Relaxed point defects in Zr7N8 (P-1)

Each is one defect in a periodic cell, named by the atoms that it adds and removes. Nearby atoms may have rearranged, and its site needn't be the most stable one. Unless it was free, the lattice is the bulk crystal's, which may come from another functional.

O in place of one N atom (N39OZr35), relaxed in r2SCAN:
75
Lattice="4.6391 -5.8349 6.1711 7.4571 0.3177 -6.1756 0.8671 4.8729 12.3487" pbc="T T T"
N 4.578 0.847 -1.881
N 7.495 -0.67 -1.065
Zr 8.264 1.412 -0.824
Zr 5.57 -0.014 0.012
N 7.429 -3.458 0.395
N 6.49 2.063 0.397
Zr 2.885 -1.415 0.828
Zr 8.463 -1.422 0.827
N 10.176 -4.851 1.059
N 3.655 0.673 1.071
N 9.233 0.661 1.063
Zr 5.595 -2.851 1.593
N 1.003 -0.839 1.884
N 6.584 -0.849 1.879
Zr 8.33 -4.334 2.316
Zr 1.837 1.165 2.316
Zr 7.392 1.174 2.328
N 3.679 -2.302 2.693
N 9.262 -2.308 2.699
N 8.312 3.217 2.686
N 6.53 -3.535 3.473
N 5.592 1.977 3.473
Zr 1.875 -1.501 3.85
Zr 7.448 -1.504 3.846
N 2.682 0.52 4.295
N 8.27 0.518 4.301
Zr 10.161 -3.063 4.563
Zr 4.615 -2.99 4.575
Zr 3.681 2.519 4.592
N 5.605 -0.988 5.102
Zr 7.317 -4.417 5.344
Zr 6.375 1.095 5.337
N 2.782 -2.376 5.773
N 8.375 -2.373 5.763
N 7.411 3.141 5.771
Zr 4.641 -5.826 6.166
Zr 3.697 -0.324 6.177
Zr 9.205 -0.296 6.204
N 5.544 -3.784 6.572
N 4.611 1.732 6.571
N 10.181 1.727 6.568
Zr 6.568 -1.755 6.975
Zr 5.636 3.775 7.002
N 7.371 0.341 7.232
Zr 3.716 -3.163 7.765
Zr 9.285 -3.17 7.76
Zr 2.776 2.335 7.768
Zr 8.345 2.362 7.766
N 10.283 -1.167 8.025
N 4.699 -1.167 8.065
Zr 5.525 0.856 8.488
Zr 11.085 0.858 8.5
N 7.368 -2.612 8.875
N 6.43 2.896 8.872
N 9.279 1.661 9.648
N 4.644 -3.824 9.671
N 3.711 1.649 9.655
Zr 5.647 -1.84 9.967
Zr 11.132 -1.821 10.028
Zr 4.619 3.701 10.018
N 6.363 0.192 10.473
N 11.951 0.202 10.464
Zr 1.794 2.213 10.753
Zr 7.377 2.218 10.752
O 3.747 -1.303 11.306
N 9.304 -1.31 11.276
N 2.777 4.205 11.28
Zr 4.527 0.842 11.524
Zr 10.071 0.77 11.52
N 6.47 -2.697 11.944
N 5.525 2.8 11.943
Zr 7.391 -0.648 12.347
Zr 4.724 -2.07 13.213
N 5.458 0.013 13.401
N 8.397 -1.488 14.218

F in place of one N atom (FN39Zr35), relaxed in r2SCAN:
75
Lattice="4.6391 -5.8349 6.1711 7.4571 0.3177 -6.1756 0.8671 4.8729 12.3487" pbc="T T T"
N 4.575 0.826 -1.887
N 7.5 -0.666 -1.063
Zr 8.266 1.417 -0.822
Zr 5.568 -0.028 0.029
N 7.422 -3.453 0.392
N 6.5 2.075 0.391
Zr 2.883 -1.409 0.834
Zr 8.468 -1.426 0.83
N 10.171 -4.852 1.057
N 3.66 0.681 1.076
N 9.231 0.659 1.065
Zr 5.602 -2.842 1.605
N 6.583 -0.852 1.885
N 0.995 -0.832 1.891
Zr 8.312 -4.34 2.299
Zr 1.858 1.149 2.304
Zr 7.395 1.165 2.335
N 3.679 -2.301 2.692
N 9.264 -2.321 2.701
N 8.321 3.221 2.696
N 6.527 -3.54 3.471
N 5.598 1.971 3.468
Zr 1.881 -1.502 3.854
Zr 7.454 -1.505 3.852
N 2.68 0.518 4.295
N 8.273 0.514 4.318
Zr 10.122 -3.158 4.542
Zr 4.608 -2.997 4.575
Zr 3.694 2.506 4.597
N 5.6 -0.989 5.094
Zr 7.304 -4.414 5.339
Zr 6.358 1.095 5.332
N 2.782 -2.381 5.774
N 8.391 -2.373 5.753
N 7.406 3.144 5.773
Zr 4.639 -5.819 6.161
Zr 3.697 -0.327 6.181
Zr 9.117 -0.264 6.259
N 5.536 -3.79 6.574
N 4.612 1.731 6.572
N 10.176 1.724 6.569
Zr 6.554 -1.779 6.945
Zr 5.634 3.774 7.001
N 7.361 0.344 7.243
Zr 3.721 -3.158 7.768
Zr 9.29 -3.171 7.752
Zr 2.788 2.321 7.767
Zr 8.344 2.394 7.772
N 10.294 -1.167 7.994
N 4.7 -1.17 8.072
Zr 5.522 0.852 8.485
Zr 11.082 0.858 8.497
N 7.394 -2.615 8.861
N 6.427 2.901 8.874
N 9.278 1.665 9.647
N 4.645 -3.794 9.687
N 3.713 1.644 9.665
Zr 5.744 -1.863 9.908
Zr 11.122 -1.818 10.047
Zr 4.608 3.711 10.008
N 6.346 0.186 10.478
N 11.949 0.203 10.459
Zr 7.389 2.234 10.747
Zr 1.794 2.213 10.761
F 3.728 -1.268 11.253
N 9.299 -1.312 11.271
N 2.77 4.202 11.28
Zr 10.067 0.768 11.521
Zr 4.575 0.949 11.541
N 6.461 -2.695 11.942
N 5.533 2.817 11.947
Zr 7.392 -0.652 12.343
Zr 4.767 -2.095 13.289
N 5.441 0.003 13.384
N 8.388 -1.491 14.211

Cl in place of one N atom (ClN39Zr35), relaxed in r2SCAN:
75
Lattice="4.6391 -5.8349 6.1711 7.4571 0.3177 -6.1756 0.8671 4.8729 12.3487" pbc="T T T"
N 4.552 0.78 -1.891
N 7.512 -0.665 -1.053
Zr 8.281 1.42 -0.823
Zr 5.579 -0.029 0.037
N 7.427 -3.451 0.395
N 6.512 2.068 0.394
Zr 2.884 -1.403 0.846
Zr 8.479 -1.426 0.839
N 10.168 -4.856 1.058
N 3.667 0.676 1.076
N 9.239 0.653 1.079
Zr 5.607 -2.831 1.614
N 6.596 -0.851 1.9
N 0.994 -0.83 1.898
Zr 8.301 -4.347 2.295
Zr 1.862 1.143 2.313
Zr 7.404 1.166 2.339
N 9.253 -2.358 2.696
N 3.684 -2.296 2.702
N 8.319 3.223 2.696
N 6.526 -3.543 3.477
N 5.607 1.97 3.47
Zr 1.887 -1.502 3.861
Zr 7.454 -1.513 3.865
N 2.695 0.512 4.303
N 8.244 0.522 4.336
Zr 10.119 -3.238 4.537
Zr 4.608 -3 4.578
Zr 3.701 2.502 4.596
Zr 9.247 2.534 4.602
Cl 10.981 -0.832 4.69
N 5.606 -0.993 5.097
Zr 7.294 -4.43 5.344
Zr 6.35 1.095 5.334
N 2.786 -2.385 5.783
N 8.383 -2.394 5.754
N 7.4 3.145 5.778
Zr 4.636 -5.821 6.17
Zr 3.699 -0.331 6.19
Zr 9.08 -0.257 6.327
N 5.54 -3.797 6.575
N 4.61 1.728 6.583
N 10.167 1.744 6.586
Zr 6.546 -1.792 6.948
Zr 5.63 3.772 7.001
N 7.322 0.359 7.271
Zr 9.295 -3.179 7.745
Zr 3.73 -3.174 7.773
Zr 2.784 2.322 7.769
Zr 8.34 2.408 7.784
N 10.29 -1.166 8.006
N 4.718 -1.177 8.054
Zr 5.524 0.853 8.5
Zr 11.086 0.864 8.495
N 7.436 -2.633 8.838
N 6.424 2.908 8.879
N 4.668 -3.826 9.671
N 3.71 1.668 9.674
N 9.281 1.67 9.655
Zr 5.81 -1.87 9.901
Zr 11.125 -1.816 10.04
Zr 4.603 3.702 10.005
N 6.372 0.205 10.476
N 11.949 0.201 10.464
Zr 7.397 2.242 10.752
N 9.302 -1.312 11.271
N 2.763 4.201 11.288
Zr 10.069 0.767 11.521
Zr 4.605 1.016 11.575
N 6.48 -2.701 11.949
N 5.561 2.862 11.964
Zr 7.387 -0.648 12.337
Zr 4.765 -2.093 13.277
N 5.444 0.008 13.39
N 8.384 -1.497 14.212

P in place of one N atom (N39PZr35), relaxed in r2SCAN:
75
Lattice="4.6391 -5.8349 6.1711 7.4571 0.3177 -6.1756 0.8671 4.8729 12.3487" pbc="T T T"
Zr 7.45 0.318 -6.166
N 4.528 0.784 -1.891
N 7.509 -0.668 -1.052
Zr 8.281 1.419 -0.83
Zr 5.581 -0.015 0.018
N 7.436 -3.463 0.398
N 6.501 2.033 0.407
Zr 2.88 -1.412 0.842
Zr 8.476 -1.415 0.833
N 10.173 -4.855 1.058
N 3.667 0.66 1.065
N 9.24 0.659 1.075
Zr 11.175 -2.865 1.604
Zr 5.598 -2.837 1.605
N 1.003 -0.84 1.892
N 6.61 -0.847 1.901
Zr 8.316 -4.345 2.314
Zr 1.831 1.164 2.332
Zr 7.398 1.186 2.325
N 9.234 -2.366 2.664
N 3.689 -2.295 2.709
N 8.31 3.207 2.701
N 6.536 -3.526 3.484
N 5.597 1.986 3.478
Zr 1.884 -1.501 3.856
Zr 7.481 -1.514 3.863
N 2.702 0.515 4.305
N 8.203 0.546 4.302
Zr 10.173 -3.172 4.56
Zr 4.622 -2.987 4.581
Zr 3.694 2.517 4.586
Zr 9.249 2.528 4.598
P 10.979 -0.851 4.714
N 5.621 -0.992 5.101
Zr 7.309 -4.443 5.349
Zr 6.372 1.088 5.348
N 2.788 -2.381 5.784
N 8.336 -2.413 5.784
N 7.407 3.141 5.779
Zr 3.697 -0.326 6.182
Zr 9.18 -0.287 6.302
N 5.547 -3.792 6.574
N 4.602 1.73 6.586
N 10.165 1.762 6.603
Zr 6.554 -1.764 6.983
Zr 5.628 3.774 6.999
N 7.302 0.358 7.263
Zr 9.289 -3.177 7.748
Zr 2.755 2.351 7.764
Zr 8.337 2.379 7.789
N 4.726 -1.17 8.005
N 10.272 -1.163 8.068
Zr 5.506 0.853 8.521
Zr 11.095 0.866 8.496
N 7.428 -2.649 8.836
N 6.422 2.895 8.873
N 4.679 -3.905 9.631
N 3.696 1.709 9.649
N 9.289 1.67 9.662
Zr 5.72 -1.847 9.969
Zr 11.149 -1.82 10.001
Zr 4.621 3.681 10.016
N 6.426 0.226 10.466
N 11.954 0.198 10.474
Zr 7.386 2.219 10.756
N 9.311 -1.311 11.283
N 2.768 4.202 11.293
Zr 10.08 0.768 11.517
Zr 4.572 0.92 11.578
N 6.504 -2.7 11.953
N 5.563 2.863 11.967
Zr 7.379 -0.638 12.336
Zr 4.696 -2.051 13.148
N 5.486 0.034 13.429
N 8.391 -1.493 14.216

As in place of one N atom (AsN39Zr35), relaxed in r2SCAN:
75
Lattice="4.6391 -5.8349 6.1711 7.4571 0.3177 -6.1756 0.8671 4.8729 12.3487" pbc="T T T"
N 4.521 0.777 -1.893
N 7.513 -0.67 -1.048
Zr 8.286 1.42 -0.828
Zr 12.088 -5.515 0.004
Zr 5.583 -0.02 0.026
N 7.437 -3.463 0.4
N 6.505 2.035 0.406
Zr 2.881 -1.41 0.847
Zr 8.48 -1.415 0.836
N 10.172 -4.857 1.058
N 3.669 0.66 1.067
N 9.243 0.657 1.08
Zr 11.177 -2.872 1.605
Zr 5.599 -2.833 1.606
N 1.001 -0.838 1.895
N 6.616 -0.848 1.91
Zr 8.309 -4.347 2.311
Zr 1.835 1.159 2.334
Zr 7.396 1.188 2.324
N 9.229 -2.383 2.654
N 3.692 -2.291 2.714
N 8.308 3.209 2.7
N 6.538 -3.525 3.487
N 5.598 1.985 3.479
Zr 1.886 -1.501 3.859
Zr 7.484 -1.515 3.868
N 2.706 0.512 4.307
N 8.19 0.555 4.303
Zr 10.177 -3.211 4.561
Zr 4.621 -2.989 4.579
As 10.914 -0.807 4.597
Zr 3.697 2.513 4.588
Zr 9.247 2.535 4.6
N 5.625 -0.994 5.099
Zr 6.37 1.088 5.347
Zr 7.307 -4.448 5.352
N 2.789 -2.383 5.785
N 8.337 -2.417 5.786
N 7.406 3.143 5.781
Zr 3.7 -0.328 6.184
Zr 9.163 -0.281 6.342
N 5.547 -3.796 6.574
N 4.603 1.729 6.59
N 10.163 1.763 6.606
Zr 6.547 -1.775 6.979
Zr 5.627 3.772 6.998
N 7.297 0.36 7.269
Zr 9.289 -3.18 7.745
Zr 2.755 2.351 7.764
Zr 8.337 2.39 7.795
N 4.732 -1.171 7.993
N 10.27 -1.163 8.067
Zr 5.509 0.852 8.524
Zr 11.099 0.868 8.497
N 7.435 -2.651 8.834
N 6.422 2.897 8.873
N 4.681 -3.91 9.632
N 3.696 1.722 9.649
N 9.29 1.672 9.664
Zr 5.751 -1.853 9.962
Zr 11.146 -1.818 9.999
Zr 4.624 3.678 10.017
N 6.426 0.228 10.468
N 11.956 0.198 10.477
Zr 7.391 2.222 10.759
N 9.312 -1.312 11.282
N 2.765 4.201 11.296
Zr 10.079 0.766 11.516
Zr 4.587 0.945 11.594
N 6.506 -2.701 11.953
N 5.567 2.867 11.97
Zr 7.376 -0.639 12.333
Zr 4.699 -2.052 13.149
N 5.486 0.034 13.429
N 8.392 -1.494 14.214
